Relaxed structures: GaAs/In0.6875Al0.25Ga0.0625As0.4375P0.5625 on GaAs(001)

Each layer is strained to the substrate's lattice, and an alloy is one quasirandom cell.

Bulk In0.6875Al0.25Ga0.0625As0.4375P0.5625, strained in its (001) plane (4 Al, 7 As, 1 Ga, 11 In and 9 P atoms), relaxed in r2SCAN+rVV10:
32
Lattice="7.9917 0 0 0 7.9917 0 0 0 12.0411" pbc="T T T"
In 3.953 4.035 0.651
Al 0.039 4.082 0.708
In 3.97 7.96 0.746
Al 0.032 7.91 0.79
As 6.081 4.023 2.14
P 6.085 7.956 2.118
P 1.913 7.877 2.235
As 1.904 4.114 2.265
In 1.949 1.945 3.699
In 6.054 1.934 3.684
In 5.991 6.049 3.745
Al 1.998 6.059 3.745
P 3.894 6.024 5.141
As 4.001 1.984 5.252
As 0.095 6.103 5.276
As 0.008 1.877 5.4
In 7.985 4.028 6.814
In 3.99 4.081 6.758
In 3.959 7.917 6.819
Ga 0.028 7.941 6.87
P 6.087 7.958 8.212
P 5.979 4.017 8.306
P 1.896 7.871 8.323
As 2 4.109 8.423
In 1.98 1.926 9.805
In 6.019 1.965 9.771
In 6.049 6.019 9.824
Al 1.947 6.064 9.856
P 3.902 6.042 11.16
P 4.001 1.963 11.27
P 0.097 6.023 11.365
As 0.007 1.978 11.488

A superlattice of the two layers (7 Al, 36 As, 25 Ga, 16 In and 12 P atoms), relaxed in r2SCAN:
96
Lattice="7.9917 0 0 0 7.9917 0 0 0 35.0149" pbc="T T T"
Ga 3.976 4.055 0.672
Ga 3.979 7.942 0.693
Ga 0.012 4.021 0.753
Ga 0.009 7.973 0.77
As 2.015 4.007 2.145
As 5.972 4.028 2.111
As 5.972 7.966 2.127
As 2.014 7.987 2.157
Ga 2.01 2.003 3.547
Ga 5.977 2.003 3.51
Ga 2.004 5.994 3.567
Ga 5.986 5.993 3.563
As 7.981 2.002 4.934
As 4.003 2.001 4.957
As 3.996 5.993 4.976
As 7.99 5.993 4.964
Ga 3.998 0.005 6.371
Ga 7.988 0.007 6.365
Ga 3.998 3.993 6.373
Ga 7.989 3.991 6.367
As 1.999 0.004 7.779
As 5.991 0.002 7.783
As 1.999 3.993 7.78
As 5.991 3.994 7.783
Ga 2.003 1.999 9.195
Ga 5.988 1.999 9.194
Ga 2.003 5.993 9.193
Ga 5.988 5.993 9.193
As 3.997 1.999 10.618
As 7.99 1.999 10.586
As 3.998 5.992 10.623
As 7.989 5.991 10.59
Ga 3.999 0.004 12.038
Ga 7.988 0.002 11.986
Ga 3.998 3.991 12.045
Ga 7.989 3.992 11.994
As 1.97 0.001 13.412
As 6.021 0.009 13.429
As 1.97 3.99 13.425
As 6.022 3.984 13.441
Ga 1.952 1.989 14.836
Ga 1.957 5.997 14.821
Ga 6.038 5.998 14.83
Ga 6.044 1.991 14.875
As 3.993 5.997 16.137
As 3.978 1.985 16.169
As 0.006 6.005 16.314
As 0.027 1.978 16.366
Al 0.021 4.016 17.742
In 3.966 4.003 17.767
Al 0.023 7.96 17.809
In 3.972 7.972 17.793
As 6.101 3.989 19.22
P 6.09 7.983 19.161
As 1.879 4.106 19.312
P 1.902 7.882 19.262
In 1.948 1.939 20.747
In 6.063 1.921 20.774
Al 1.988 6.063 20.778
In 6.004 6.054 20.775
P 3.896 6.026 22.166
As 3.993 1.982 22.309
As 0.096 6.108 22.32
As 0.025 1.872 22.466
In 3.985 4.088 23.804
In 7.985 4.033 23.861
Ga 0.03 7.936 23.925
In 3.959 7.911 23.864
P 6.088 7.955 25.259
P 5.978 4.019 25.353
P 1.899 7.865 25.369
As 1.998 4.112 25.476
In 1.978 1.921 26.849
In 6.026 1.964 26.818
In 6.052 6.019 26.872
Al 1.948 6.068 26.905
P 3.903 6.057 28.198
P 4.002 1.948 28.309
P 0.101 6.03 28.415
As 0.011 1.974 28.545
In 3.947 4.035 29.698
Al 0.045 4.089 29.792
In 3.974 7.957 29.848
Al 0.032 7.905 29.898
As 6.063 4.045 31.185
P 6.084 7.945 31.232
As 1.926 4.124 31.332
P 1.918 7.873 31.346
In 6.032 1.972 32.733
In 1.967 1.966 32.773
Al 2.022 6.041 32.843
In 5.97 6.022 32.848
As 0.096 6.005 34.348
P 3.897 6.012 34.308
As 4.009 1.993 34.354
As 7.983 1.995 34.428
